Relaxed structures from a DFT study of these cases:
- bis(ethylbenzene)molybdenum adsorbed on a full inhibitor layer of aniline (bound by aniline + OH* → C6H6N* + H2O; 4.5 per nm²) on amorphous Al2O3 with 7.2 OH per nm²
- the reaction [C6H6N]* + Mo(PhEt)2 → [C6H6N]Mo(PhEt)* + PhEt (Mo(PhEt)2 = bis(ethylbenzene)molybdenum) at a full inhibitor layer of aniline (bound by aniline + OH* → C6H6N* + H2O; 4.5 per nm²) on amorphous Al2O3 with 7.2 OH per nm²
- the reaction O-H* + Mo(PhEt)2 → O-Mo(PhEt)(PhEt·H)* (Mo(PhEt)2 = bis(ethylbenzene)molybdenum) at a full inhibitor layer of aniline (bound by aniline + OH* → C6H6N* + H2O; 4.5 per nm²) on amorphous Al2O3 with 7.2 OH per nm²
- bis(ethylbenzene)molybdenum adsorbed on a full inhibitor layer of aniline (bound by aniline + OH* → C6H6N* + H2O; 4.5 per nm²), less one molecule per cell, on amorphous Al2O3 with 7.2 OH per nm²
- the reaction [C6H6N]* + Mo(PhEt)2 → [C6H6N]Mo(PhEt)* + PhEt (Mo(PhEt)2 = bis(ethylbenzene)molybdenum) at a full inhibitor layer of aniline (bound by aniline + OH* → C6H6N* + H2O; 4.5 per nm²), less one molecule per cell, on amorphous Al2O3 with 7.2 OH per nm²
- the reaction O-H* + Mo(PhEt)2 → O-Mo(PhEt)(PhEt·H)* (Mo(PhEt)2 = bis(ethylbenzene)molybdenum) at a full inhibitor layer of aniline (bound by aniline + OH* → C6H6N* + H2O; 4.5 per nm²), less one molecule per cell, on amorphous Al2O3 with 7.2 OH per nm²

They can include metastable forms and reference structures, such as a clean host or a free molecule. Learned potentials proposed many of the starting structures, and made any amorphous part.

A slab (Al36C38H49MoN5O56), relaxed in r2SCAN+rVV10 with the first 52 atoms held:
185
Lattice="10.3634 0 0 -0.0736 10.699 0 0 0 35" pbc="T T F"
H 0.559 4.656 6
H 9.607 0.713 6.199
H 5.632 10.403 6.731
O 0.467 5.129 6.829
O 9.748 10.666 6.761
H 9.216 6.821 7.071
O 5.081 10.394 7.52
H 5.85 3.325 7.611
H 1.074 0.032 7.696
O 8.667 6.339 7.703
O 9.895 2.857 7.856
O 7.309 9.059 7.923
O 7.394 1.112 8.008
O 5.21 2.731 8.013
O 2.407 3.369 8.13
Al 9.449 4.684 8.081
Al 1.776 5.05 8.104
O 2.843 6.349 8.106
Al 8.641 10.293 8.097
O 1.708 0.529 8.281
Al 1.059 2.227 8.485
Al 5.694 1.061 8.626
O 7.882 4.029 8.639
O 9.609 8.793 8.656
Al 8.473 2.212 8.85
Al 5.698 9.097 8.78
Al 8.071 7.672 8.858
O 3.776 9.044 9.201
Al 3.864 3.176 9.336
O 0.419 4.942 9.326
O 9.387 0.712 9.424
Al 3.141 7.388 9.432
O 4.031 1.361 9.509
O 6.329 7.542 9.528
Al 2.936 10.63 9.5
O 5.972 10.427 9.972
Al 6.879 4.149 10.114
O 0.801 2.328 10.245
O 5.134 4.168 10.174
Al 10.305 8.272 10.16
O 1.593 7.613 10.329
O 9.011 7.104 10.36
O 7.605 2.534 10.503
O 2.728 4.054 10.619
Al 0.226 0.58 10.739
O 4.096 6.629 10.674
Al 0.954 4.024 10.781
O 1.936 10.629 10.955
O 7.274 5.504 11.122
Al 5.875 6.843 11.183
O 9.971 9.604 11.252
Al 4.009 4.947 11.604
Al 5.905 10.105 11.631
Al 8.881 5.93 11.704
O 10.047 4.547 11.952
Al 8.002 1.811 12.087
Al 1.992 7.287 12.075
O 9.721 1.309 12.231
O 6.388 8.446 12.209
O 4.403 10.543 12.442
O 2.445 5.65 12.508
O 6.898 0.527 12.597
O 5.245 5.954 12.614
O 4.498 3.558 12.72
O 0.297 7.466 12.719
Al 2.565 10.406 12.76
Al 10.072 9.149 12.906
O 7.598 3.129 13.148
O 2.767 8.529 13.052
O 2.265 1.454 13.284
O 8.621 5.949 13.514
O 0.842 10.234 13.597
Al 5.985 3.387 13.715
Al 0.344 1.214 13.753
Al 3.473 2.588 13.779
Al 9.672 4.364 13.808
Al 7.069 8.538 13.901
Al 5.327 0.269 13.982
O 8.824 8.627 14.012
Al 2.258 5.348 14.238
Al 5.139 6.152 14.317
O 0.293 2.918 14.351
O 5.082 1.942 14.46
O 0.552 5.507 14.524
Al 10.006 7.056 14.494
H 1.249 3.249 14.622
O 2.619 3.748 14.718
O 3.592 10.212 14.714
O 3.481 6.524 14.781
O 6.506 7.151 14.795
O 6.533 10.007 14.834
O 6.03 4.716 14.903
Al 2.955 8.317 14.901
O 9.277 0.995 15.018
Al 7.633 5.635 15.092
O 8.609 4.131 15.298
O 1.125 8.04 15.286
H 3.345 0.024 15.483
Al 7.983 0.016 15.798
H 6.639 2.045 15.982
Al 9.041 2.566 15.967
N 8.903 6.708 16.095
H 1.045 7.925 16.246
H 8.477 7.614 16.328
N 7.376 1.678 16.593
N 3.769 8.438 16.577
H 9.674 9.478 16.66
H 3.968 9.394 16.821
H 4.161 5.74 16.856
H 1.188 6.18 16.867
N 8.695 9.516 16.935
H -0.005 4.086 17.127
C 9.449 6.219 17.35
C 2.164 0.279 17.423
H 0.036 0.533 17.443
C 3.398 0.927 17.426
C 1.001 1.018 17.409
C 3.45 2.319 17.443
C 1.042 2.415 17.43
H 4.412 2.821 17.45
C 2.287 3.062 17.443
N 10.184 3.105 17.369
H 2.33 4.141 17.436
H 2.041 9.896 17.447
H 4.322 0.373 17.483
C 0.427 6.079 17.631
C 3.878 7.694 17.744
C 4.115 6.309 17.775
C 6.864 1.859 17.939
H 7.385 3.93 18.013
H 7.474 5.993 18.192
H 6.499 8.607 18.197
H 6.152 10.536 18.166
C 8.585 9.139 18.284
C 8.539 5.923 18.398
C 6.916 3.11 18.537
C 6.277 0.811 18.628
H 0.329 9.292 18.69
C 7.363 8.747 18.841
C 0.847 5.676 18.933
H 4.469 4.579 18.964
C 4.298 5.647 18.98
C 3.789 8.352 18.991
H 3.584 9.417 19.009
H 1.91 5.675 19.128
C 9.712 9.102 19.113
H 0.173 0.566 19.676
Mo 10.289 3.569 19.716
C 8.947 5.752 19.716
C 6.374 3.307 19.8
C 5.736 1 19.892
C -0.038 5.757 20.054
H 6.431 4.291 20.249
C 4.246 6.318 20.195
C 3.962 7.678 20.187
C 7.25 8.516 20.204
H 2.246 1.78 20.277
H 5.288 0.159 20.41
H 8.304 1.348 20.401
C 0.108 1.399 20.357
C 5.777 2.256 20.483
H 8.205 5.768 20.504
C 9.6 8.845 20.469
H 6.286 8.238 20.608
C 9.19 1.893 20.691
C 1.288 2.105 20.673
H 0.292 6.076 21.034
C 8.358 8.597 21.037
H 3.222 3.855 21.133
H 4.403 5.792 21.127
H 3.883 8.226 21.121
H 0.13 8.859 21.083
H 5.36 2.41 21.471
C 9.116 3.053 21.524
C 1.221 3.282 21.481
H 8.155 3.438 21.843
C 2.476 3.961 21.926
C 10.308 3.658 21.986
H 2.296 5.034 22.046
H 8.262 8.421 22.101
H 10.235 4.575 22.565
H 3.219 2.308 23.12
C 3.021 3.377 23.231
H 3.951 3.867 23.531
H 2.299 3.494 24.041

A slab (Al36C40H54MoN4O57), relaxed in r2SCAN+rVV10 with the first 52 atoms held:
192
Lattice="10.3634 0 0 -0.0736 10.699 0 0 0 35" pbc="T T F"
H 0.559 4.656 6
H 9.607 0.713 6.199
H 5.632 10.403 6.731
O 0.467 5.129 6.829
O 9.748 10.666 6.761
H 9.216 6.821 7.071
O 5.081 10.394 7.52
H 5.85 3.325 7.611
H 1.074 0.032 7.696
O 8.667 6.339 7.703
O 9.895 2.857 7.856
O 7.309 9.059 7.923
O 7.394 1.112 8.008
O 5.21 2.731 8.013
O 2.407 3.369 8.13
Al 9.449 4.684 8.081
Al 1.776 5.05 8.104
O 2.843 6.349 8.106
Al 8.641 10.293 8.097
O 1.708 0.529 8.281
Al 1.059 2.227 8.485
Al 5.694 1.061 8.626
O 7.882 4.029 8.639
O 9.609 8.793 8.656
Al 8.473 2.212 8.85
Al 5.698 9.097 8.78
Al 8.071 7.672 8.858
O 3.776 9.044 9.201
Al 3.864 3.176 9.336
O 0.419 4.942 9.326
O 9.387 0.712 9.424
Al 3.141 7.388 9.432
O 4.031 1.361 9.509
O 6.329 7.542 9.528
Al 2.936 10.63 9.5
O 5.972 10.427 9.972
Al 6.879 4.149 10.114
O 0.801 2.328 10.245
O 5.134 4.168 10.174
Al 10.305 8.272 10.16
O 1.593 7.613 10.329
O 9.011 7.104 10.36
O 7.605 2.534 10.503
O 2.728 4.054 10.619
Al 0.226 0.58 10.739
O 4.096 6.629 10.674
Al 0.954 4.024 10.781
O 1.936 10.629 10.955
O 7.274 5.504 11.122
Al 5.875 6.843 11.183
O 9.971 9.604 11.252
Al 4.009 4.947 11.604
Al 5.859 10.104 11.64
Al 8.896 5.921 11.705
O 10.072 4.54 11.959
Al 7.995 1.801 12.09
Al 2.004 7.293 12.083
O 9.72 1.315 12.214
O 6.36 8.456 12.221
O 4.372 10.554 12.517
O 6.863 0.526 12.597
O 2.494 5.666 12.556
O 5.244 5.949 12.609
O 0.295 7.431 12.655
Al 2.531 10.403 12.686
O 4.466 3.578 12.777
Al 10.104 9.132 12.9
O 2.73 8.557 13.089
O 7.576 3.107 13.152
O 2.306 1.422 13.336
O 8.634 5.916 13.503
O 0.865 10.25 13.544
Al 0.337 1.225 13.748
Al 5.987 3.379 13.736
Al 3.512 2.536 13.807
Al 9.729 4.346 13.841
Al 7.105 8.539 13.911
O 8.843 8.58 13.944
Al 5.42 0.226 14.025
Al 2.281 5.41 14.285
Al 5.16 6.177 14.308
O 0.25 2.888 14.41
Al 9.968 7.039 14.429
O 5.088 1.912 14.48
O 0.585 5.516 14.524
O 2.616 3.736 14.791
O 3.52 6.581 14.849
O 6.522 7.149 14.785
H 1.657 3.364 14.853
O 6.026 4.724 14.898
O 6.684 10.02 14.862
O 9.362 0.894 14.985
Al 2.862 8.333 14.984
O 4.052 9.857 14.951
Al 7.649 5.614 15.095
O 1.001 8.026 15.178
O 8.639 4.135 15.326
Al 9.258 2.546 15.832
Al 8.078 0.06 15.853
H 6.756 2.13 15.864
O 8.892 6.7 15.865
H 4.299 9.82 15.889
H 1.821 1.523 16.065
H 0.838 8.255 16.103
N 7.448 1.752 16.506
H 9.191 6.6 16.779
H 2.866 5.814 16.888
N 2.994 8.531 16.875
H 3.974 0.854 17.021
C 1.95 1.533 17.142
H 5.558 3.536 17.054
H 2.925 9.488 17.214
N 8.736 9.742 17.162
H 6.255 8.769 17.28
N 10.119 2.544 17.447
H 9.688 10.009 17.396
C 3.159 1.122 17.687
C 6.969 2.099 17.81
C 2.64 6.289 17.832
C 7.004 8.168 17.789
C 5.976 3.074 17.943
C 2.704 7.691 17.946
C 8.331 8.623 17.853
C 0.913 2.023 17.962
H 9.529 2.886 18.198
H 5.621 6.595 18.222
C 6.651 6.931 18.307
C 9.255 7.853 18.586
H 10.276 8.208 18.707
H 2.284 4.411 18.786
H 8.243 0.732 18.873
C 2.333 5.486 18.923
C 7.597 6.131 18.949
C 7.491 1.505 18.963
C 3.368 1.102 19.06
C 8.891 6.621 19.117
C 5.514 3.446 19.199
C 2.452 8.234 19.223
H 4.733 4.194 19.277
H 7.321 5.162 19.339
H 2.49 9.313 19.348
C 1.135 1.981 19.356
H 4.317 0.786 19.472
H 9.635 6.043 19.654
C 2.331 1.527 19.887
H 0.347 2.335 20.014
C 7.029 1.891 20.217
C 2.095 6.041 20.176
H 4.994 8.763 20.159
C 6.044 2.863 20.343
C 2.163 7.426 20.311
H 7.436 8.358 20.471
H 9.63 10.287 20.553
H 2.464 1.524 20.964
H 1.864 5.408 21.025
C 5.514 9.21 20.999
H 7.424 1.401 21.099
C 6.902 8.982 21.173
H 5.674 3.144 21.322
H 1.985 7.89 21.275
H 7.415 5.243 21.608
C 9.89 10.327 21.614
H 0.601 10.141 21.698
H 3.742 10.166 21.812
H 5.028 5.603 21.894
C 4.807 10 21.936
H 9.769 0.645 21.967
H 9.319 8.298 22.048
C 7.6 9.526 22.281
C 9.082 9.303 22.411
C 7.664 5.373 22.664
H 8.589 5.958 22.7
H 8.673 3.451 22.795
C 5.235 6.119 22.827
C 5.49 10.555 23.047
H 3.184 6.775 23.098
Mo 5.837 8.303 23.067
C 6.88 10.317 23.218
H 6.983 3.409 23.305
C 7.894 4.01 23.319
C 6.561 6.144 23.335
C 4.188 6.793 23.505
H 9.365 9.34 23.467
H 5.024 0.449 23.776
H 7.472 0.037 24.074
H 8.199 4.125 24.361
C 6.816 6.865 24.531
C 4.456 7.502 24.701
H 7.831 6.91 24.915
C 5.775 7.544 25.212
H 3.659 8.03 25.211
H 5.991 8.102 26.115

A slab (Al36C40H54MoN4O57), relaxed in r2SCAN+rVV10 with the first 52 atoms held:
192
Lattice="10.3634 0 0 -0.0736 10.699 0 0 0 35" pbc="T T F"
H 0.559 4.656 6
H 9.607 0.713 6.199
H 5.632 10.403 6.731
O 0.467 5.129 6.829
O 9.748 10.666 6.761
H 9.216 6.821 7.071
O 5.081 10.394 7.52
H 5.85 3.325 7.611
H 1.074 0.032 7.696
O 8.667 6.339 7.703
O 9.895 2.857 7.856
O 7.309 9.059 7.923
O 7.394 1.112 8.008
O 5.21 2.731 8.013
O 2.407 3.369 8.13
Al 9.449 4.684 8.081
Al 1.776 5.05 8.104
O 2.843 6.349 8.106
Al 8.641 10.293 8.097
O 1.708 0.529 8.281
Al 1.059 2.227 8.485
Al 5.694 1.061 8.626
O 7.882 4.029 8.639
O 9.609 8.793 8.656
Al 8.473 2.212 8.85
Al 5.698 9.097 8.78
Al 8.071 7.672 8.858
O 3.776 9.044 9.201
Al 3.864 3.176 9.336
O 0.419 4.942 9.326
O 9.387 0.712 9.424
Al 3.141 7.388 9.432
O 4.031 1.361 9.509
O 6.329 7.542 9.528
Al 2.936 10.63 9.5
O 5.972 10.427 9.972
Al 6.879 4.149 10.114
O 0.801 2.328 10.245
O 5.134 4.168 10.174
Al 10.305 8.272 10.16
O 1.593 7.613 10.329
O 9.011 7.104 10.36
O 7.605 2.534 10.503
O 2.728 4.054 10.619
Al 0.226 0.58 10.739
O 4.096 6.629 10.674
Al 0.954 4.024 10.781
O 1.936 10.629 10.955
O 7.274 5.504 11.122
Al 5.875 6.843 11.183
O 9.971 9.604 11.252
Al 4.009 4.947 11.604
Al 5.859 10.111 11.639
Al 8.898 5.92 11.704
O 10.064 4.532 11.952
Al 8.003 1.804 12.089
Al 2.002 7.283 12.078
O 9.722 1.299 12.226
O 6.358 8.461 12.223
O 4.374 10.57 12.509
O 6.86 0.543 12.583
O 2.491 5.661 12.567
O 5.247 5.958 12.613
O 0.286 7.418 12.643
Al 2.54 10.407 12.676
O 4.476 3.583 12.784
Al 10.106 9.122 12.897
O 2.734 8.558 13.061
O 7.601 3.11 13.166
O 2.314 1.418 13.352
O 8.626 5.9 13.503
O 0.88 10.231 13.539
Al 6.002 3.386 13.746
Al 0.345 1.199 13.763
Al 3.521 2.54 13.817
Al 9.704 4.316 13.832
Al 7.1 8.552 13.911
O 8.843 8.573 13.94
Al 5.429 0.238 14.02
Al 2.268 5.422 14.305
Al 5.167 6.191 14.313
O 0.219 2.861 14.399
Al 9.959 7.013 14.414
O 5.103 1.921 14.488
O 0.562 5.489 14.52
O 2.625 3.744 14.802
O 3.522 6.594 14.844
O 6.525 7.168 14.813
O 6.703 10.049 14.835
H 1.689 3.368 14.908
O 6.039 4.739 14.901
Al 2.865 8.351 14.938
O 4.093 9.841 14.925
O 9.423 0.825 15.051
Al 7.666 5.621 15.111
O 1.004 7.983 15.149
O 8.649 4.14 15.351
Al 9.3 2.533 15.837
Al 8.098 0.013 15.882
H 6.799 2.086 15.92
O 8.899 6.728 15.915
H 4.331 9.748 15.866
H 1.855 1.388 16.035
H 0.908 8.002 16.113
H 8.588 7.566 16.307
N 7.519 1.726 16.544
N 2.949 8.615 16.816
H 4.05 0.81 16.947
C 2.043 1.533 17.095
H 5.774 3.646 17.097
H 3.61 6.047 17.135
N 8.438 9.411 17.102
H 2.686 9.562 17.083
N 10.228 2.59 17.415
H 9.405 9.274 17.379
C 3.28 1.173 17.62
H 5.949 10.208 17.702
C 2.843 6.391 17.817
C 2.451 7.742 17.776
C 1.052 2.119 17.909
C 7.134 2.163 17.852
C 6.221 3.213 17.986
C 7.553 8.8 18.01
H 9.696 3.025 18.16
C 6.256 9.291 18.2
H 8.938 7.259 18.6
H 2.627 4.477 18.74
C 2.308 5.514 18.745
C 7.936 7.657 18.728
C 1.53 8.176 18.752
H 1.251 9.229 18.781
H 8.391 0.774 18.913
C 3.564 1.304 18.973
C 7.688 1.595 19.001
C 5.374 8.66 19.066
C 5.872 3.689 19.242
H 4.38 9.069 19.202
C 1.354 2.231 19.283
H 5.158 4.501 19.321
H 4.535 1.032 19.368
C 7.048 7.027 19.587
C 1.381 5.951 19.687
C 1.013 7.292 19.693
C 2.575 1.831 19.798
C 5.757 7.518 19.758
H 0.604 2.664 19.938
H 7.371 6.139 20.12
C 7.334 2.078 20.256
H 9.227 9.354 20.31
C 6.43 3.127 20.383
H 0.97 5.261 20.416
H 5.058 7.021 20.421
H 0.317 7.664 20.439
H 2.769 1.951 20.859
H 0.543 0.437 21.01
H 7.767 1.617 21.136
C 9.093 9.867 21.255
H 6.157 3.495 21.365
C 10.069 0.185 21.65
H 2.767 10.145 21.604
H 7.32 8.735 21.784
H 10.009 3.441 21.885
H 3.944 8.898 22.017
H 1.97 7.818 22.115
C 8.003 9.517 22.09
H 4.357 10.589 22.241
C 3.542 9.866 22.322
H -0.022 6.389 22.526
H 1.419 1.853 22.776
C 9.904 0.865 22.885
C 10.238 3.359 22.95
C 1.388 7.967 23.015
H 0.57 4.157 23.217
C 0.252 7.151 23.247
C 0.459 1.984 23.283
Mo 9.938 9.327 23.311
C 7.821 10.193 23.319
H 9.307 3.526 23.496
C 8.803 0.508 23.713
C 2.991 9.829 23.742
C 1.762 8.977 23.939
H 6.999 9.92 23.97
H 2.832 0.145 24.078
H 0.659 1.925 24.357
C 9.84 7.329 24.418
H 3.771 9.462 24.421
H 8.967 6.711 24.593
H 8.672 1.01 24.666
C 0.963 9.156 25.099
C 10.195 8.338 25.344
H 1.224 9.935 25.807
H 9.599 8.49 26.236

A slab (Al36C40H54MoN4O57), relaxed in r2SCAN+rVV10 with the first 52 atoms held:
192
Lattice="10.3634 0 0 -0.0736 10.699 0 0 0 35" pbc="T T F"
H 0.559 4.656 6
H 9.607 0.713 6.199
H 5.632 10.403 6.731
O 0.467 5.129 6.829
O 9.748 10.666 6.761
H 9.216 6.821 7.071
O 5.081 10.394 7.52
H 5.85 3.325 7.611
H 1.074 0.032 7.696
O 8.667 6.339 7.703
O 9.895 2.857 7.856
O 7.309 9.059 7.923
O 7.394 1.112 8.008
O 5.21 2.731 8.013
O 2.407 3.369 8.13
Al 9.449 4.684 8.081
Al 1.776 5.05 8.104
O 2.843 6.349 8.106
Al 8.641 10.293 8.097
O 1.708 0.529 8.281
Al 1.059 2.227 8.485
Al 5.694 1.061 8.626
O 7.882 4.029 8.639
O 9.609 8.793 8.656
Al 8.473 2.212 8.85
Al 5.698 9.097 8.78
Al 8.071 7.672 8.858
O 3.776 9.044 9.201
Al 3.864 3.176 9.336
O 0.419 4.942 9.326
O 9.387 0.712 9.424
Al 3.141 7.388 9.432
O 4.031 1.361 9.509
O 6.329 7.542 9.528
Al 2.936 10.63 9.5
O 5.972 10.427 9.972
Al 6.879 4.149 10.114
O 0.801 2.328 10.245
O 5.134 4.168 10.174
Al 10.305 8.272 10.16
O 1.593 7.613 10.329
O 9.011 7.104 10.36
O 7.605 2.534 10.503
O 2.728 4.054 10.619
Al 0.226 0.58 10.739
O 4.096 6.629 10.674
Al 0.954 4.024 10.781
O 1.936 10.629 10.955
O 7.274 5.504 11.122
Al 5.875 6.843 11.183
O 9.971 9.604 11.252
Al 4.009 4.947 11.604
Al 5.86 10.104 11.64
Al 8.896 5.921 11.705
O 10.072 4.541 11.959
Al 7.995 1.8 12.091
Al 2.004 7.293 12.083
O 9.72 1.315 12.213
O 6.36 8.455 12.222
O 4.373 10.554 12.516
O 6.864 0.525 12.598
O 2.494 5.666 12.556
O 5.243 5.95 12.61
O 0.294 7.431 12.655
Al 2.531 10.403 12.685
O 4.466 3.578 12.776
Al 10.103 9.132 12.9
O 2.73 8.558 13.088
O 7.576 3.107 13.152
O 2.306 1.423 13.335
O 8.634 5.916 13.503
O 0.865 10.251 13.544
Al 0.336 1.225 13.747
Al 5.987 3.38 13.735
Al 3.512 2.536 13.807
Al 9.73 4.346 13.841
Al 7.105 8.538 13.912
O 8.843 8.579 13.944
Al 5.42 0.226 14.025
Al 2.282 5.411 14.284
Al 5.16 6.178 14.309
O 0.249 2.887 14.409
Al 9.968 7.039 14.429
O 5.088 1.912 14.479
O 0.586 5.517 14.525
O 2.617 3.737 14.791
O 3.52 6.582 14.85
O 6.522 7.149 14.787
H 1.659 3.365 14.856
O 6.026 4.724 14.897
O 4.051 9.859 14.949
O 6.683 10.019 14.863
O 9.36 0.894 14.981
Al 2.861 8.335 14.983
Al 7.65 5.614 15.094
O 1 8.026 15.178
O 8.64 4.135 15.327
Al 9.258 2.544 15.829
Al 8.079 0.059 15.853
H 6.758 2.129 15.859
O 8.892 6.7 15.868
H 4.297 9.823 15.888
H 1.819 1.518 16.057
H 0.839 8.258 16.103
N 7.449 1.752 16.503
H 9.201 6.583 16.776
H 2.829 5.818 16.889
N 2.992 8.536 16.874
H 3.983 0.871 17.007
H 5.587 3.566 17.046
C 1.955 1.538 17.134
H 2.93 9.493 17.212
N 8.746 9.746 17.161
H 6.277 8.743 17.309
N 10.12 2.539 17.445
H 9.697 10.024 17.386
C 3.17 1.138 17.675
C 6.972 2.107 17.805
C 2.641 6.296 17.839
C 7.038 8.156 17.815
C 5.995 3.098 17.936
C 8.361 8.627 17.863
C 0.919 2.026 17.956
C 2.723 7.697 17.951
H 9.527 2.873 18.198
H 5.679 6.568 18.273
C 6.706 6.918 18.345
C 9.301 7.872 18.59
H -0.044 8.24 18.698
H 2.295 4.422 18.805
H 8.223 0.72 18.871
C 2.36 5.497 18.94
C 3.385 1.128 19.047
C 7.483 1.505 18.96
C 7.668 6.133 18.983
C 8.959 6.638 19.13
C 5.536 3.477 19.19
C 2.515 8.243 19.235
C 1.148 1.993 19.349
H 4.766 4.237 19.267
H 7.408 5.162 19.38
H 2.568 9.322 19.357
H 4.339 0.821 19.456
H 9.717 6.07 19.657
C 2.349 1.549 19.876
H 0.36 2.344 20.009
C 7.024 1.899 20.212
C 2.165 6.054 20.199
H 5.047 8.724 20.164
C 6.052 2.885 20.335
C 2.249 7.439 20.331
H 7.482 8.342 20.545
H 9.67 10.257 20.588
H 2.488 1.553 20.953
C 5.546 9.207 20.995
H 7.409 1.403 21.094
H 1.954 5.424 21.056
C 6.93 8.992 21.211
H 5.685 3.169 21.314
H 2.108 7.905 21.3
H 7.195 5.247 21.657
H 3.751 10.187 21.729
C 9.904 10.361 21.651
H 0.613 10.188 21.773
H 9.767 0.695 21.94
C 4.815 10.035 21.882
H 4.843 5.707 22.053
H 9.333 8.355 22.187
C 7.602 9.588 22.31
C 9.081 9.378 22.485
C 7.497 5.382 22.698
H 8.453 5.916 22.681
H 8.4 3.406 22.816
C 5.118 6.243 22.956
C 5.471 10.641 22.982
Mo 5.823 8.399 23.107
C 6.858 10.417 23.193
H 3.11 6.996 23.306
H 6.74 3.472 23.417
C 7.685 4.019 23.369
C 6.468 6.222 23.4
H 9.34 9.476 23.544
H 4.987 0.566 23.673
C 4.134 6.983 23.662
H 7.428 0.174 24.045
H 8.051 4.135 24.391
C 6.812 6.966 24.56
C 4.49 7.712 24.823
H 7.846 6.98 24.891
C 5.834 7.71 25.269
H 3.742 8.29 25.353
H 6.119 8.291 26.139

A slab (Al36C24H34N4O57), relaxed in r2SCAN+rVV10 with the first 52 atoms held:
155
Lattice="10.3634 0 0 -0.0736 10.699 0 0 0 30" pbc="T T F"
H 0.559 4.656 6
H 9.607 0.713 6.199
H 5.632 10.403 6.731
O 0.467 5.129 6.829
O 9.748 10.666 6.761
H 9.216 6.821 7.071
O 5.081 10.394 7.52
H 5.85 3.325 7.611
H 1.074 0.032 7.696
O 8.667 6.339 7.703
O 9.895 2.857 7.856
O 7.309 9.059 7.923
O 7.394 1.112 8.008
O 5.21 2.731 8.013
O 2.407 3.369 8.13
Al 9.449 4.684 8.081
Al 1.776 5.05 8.104
O 2.843 6.349 8.106
Al 8.641 10.293 8.097
O 1.708 0.529 8.281
Al 1.059 2.227 8.485
Al 5.694 1.061 8.626
O 7.882 4.029 8.639
O 9.609 8.793 8.656
Al 8.473 2.212 8.85
Al 5.698 9.097 8.78
Al 8.071 7.672 8.858
O 3.776 9.044 9.201
Al 3.864 3.176 9.336
O 0.419 4.942 9.326
O 9.387 0.712 9.424
Al 3.141 7.388 9.432
O 4.031 1.361 9.509
O 6.329 7.542 9.528
Al 2.936 10.63 9.5
O 5.972 10.427 9.972
Al 6.879 4.149 10.114
O 0.801 2.328 10.245
O 5.134 4.168 10.174
Al 10.305 8.272 10.16
O 1.593 7.613 10.329
O 9.011 7.104 10.36
O 7.605 2.534 10.503
O 2.728 4.054 10.619
Al 0.226 0.58 10.739
O 4.096 6.629 10.674
Al 0.954 4.024 10.781
O 1.936 10.629 10.955
O 7.274 5.504 11.122
Al 5.875 6.843 11.183
O 9.971 9.604 11.252
Al 4.009 4.947 11.604
Al 5.862 10.109 11.639
Al 8.901 5.921 11.707
O 10.065 4.531 11.955
Al 8.003 1.803 12.088
Al 1.997 7.283 12.078
O 9.723 1.304 12.222
O 6.356 8.457 12.22
O 4.373 10.558 12.511
O 6.861 0.542 12.582
O 2.49 5.662 12.566
O 5.244 5.957 12.616
O 0.28 7.412 12.642
Al 2.536 10.402 12.678
O 4.48 3.58 12.78
Al 10.103 9.118 12.897
O 2.728 8.554 13.068
O 7.604 3.109 13.168
O 2.314 1.416 13.348
O 8.622 5.895 13.508
O 0.875 10.23 13.538
Al 6.003 3.382 13.744
Al 0.341 1.199 13.758
Al 3.519 2.539 13.807
Al 9.701 4.311 13.835
Al 7.094 8.541 13.906
O 8.837 8.57 13.94
Al 5.414 0.231 14.022
Al 2.263 5.421 14.3
Al 5.162 6.184 14.316
O 0.224 2.859 14.407
Al 9.951 7.009 14.422
O 5.099 1.918 14.486
O 0.559 5.487 14.522
O 2.62 3.742 14.791
O 6.519 7.162 14.815
O 6.686 10.035 14.829
H 1.68 3.366 14.884
O 6.036 4.731 14.905
O 3.516 6.589 14.851
Al 2.853 8.347 14.95
O 4.064 9.852 14.934
O 9.406 0.828 15.027
Al 7.663 5.616 15.114
O 0.992 7.985 15.148
O 8.648 4.133 15.357
Al 9.292 2.522 15.839
Al 8.091 0.004 15.856
H 6.784 2.08 15.917
O 8.892 6.722 15.922
H 4.29 9.79 15.879
H 1.898 1.51 16.022
H 0.891 8.043 16.109
H 8.595 7.562 16.325
N 7.503 1.708 16.535
N 2.918 8.609 16.828
H 4.084 0.916 16.946
C 2.046 1.544 17.096
H 5.778 3.634 17.14
H 3.289 5.96 17.058
N 8.483 9.419 17.073
H 2.729 9.571 17.102
H 9.459 9.352 17.343
N 10.2 2.522 17.431
C 3.277 1.175 17.626
H 5.913 9.999 17.561
C 2.667 6.39 17.831
C 2.435 7.779 17.833
C 1.01 2.019 17.926
C 7.12 2.114 17.851
C 6.221 3.17 18.016
C 7.653 8.816 18.034
H 9.639 2.889 18.192
C 6.309 9.185 18.164
H 2.35 4.506 18.789
C 2.159 5.574 18.83
H 9.179 7.491 18.773
H 8.366 0.687 18.866
C 8.142 7.799 18.866
C 1.698 8.307 18.913
C 3.51 1.175 18.995
C 7.673 1.51 18.982
H 1.531 9.382 18.96
C 5.485 8.561 19.09
H 4.452 8.874 19.177
C 1.254 1.984 19.318
C 5.887 3.623 19.285
H 4.478 0.898 19.393
H 5.187 4.445 19.389
C 2.469 1.567 19.834
C 7.313 7.177 19.787
C 1.427 6.11 19.886
C 1.216 7.484 19.922
C 5.978 7.55 19.906
H 0.467 2.32 19.986
C 7.334 1.969 20.249
C 6.446 3.028 20.41
H 7.716 6.386 20.409
H 5.327 7.064 20.623
H 1.036 5.469 20.666
H 0.656 7.926 20.74
H 2.615 1.567 20.909
H 7.766 1.485 21.117
H 6.186 3.379 21.401
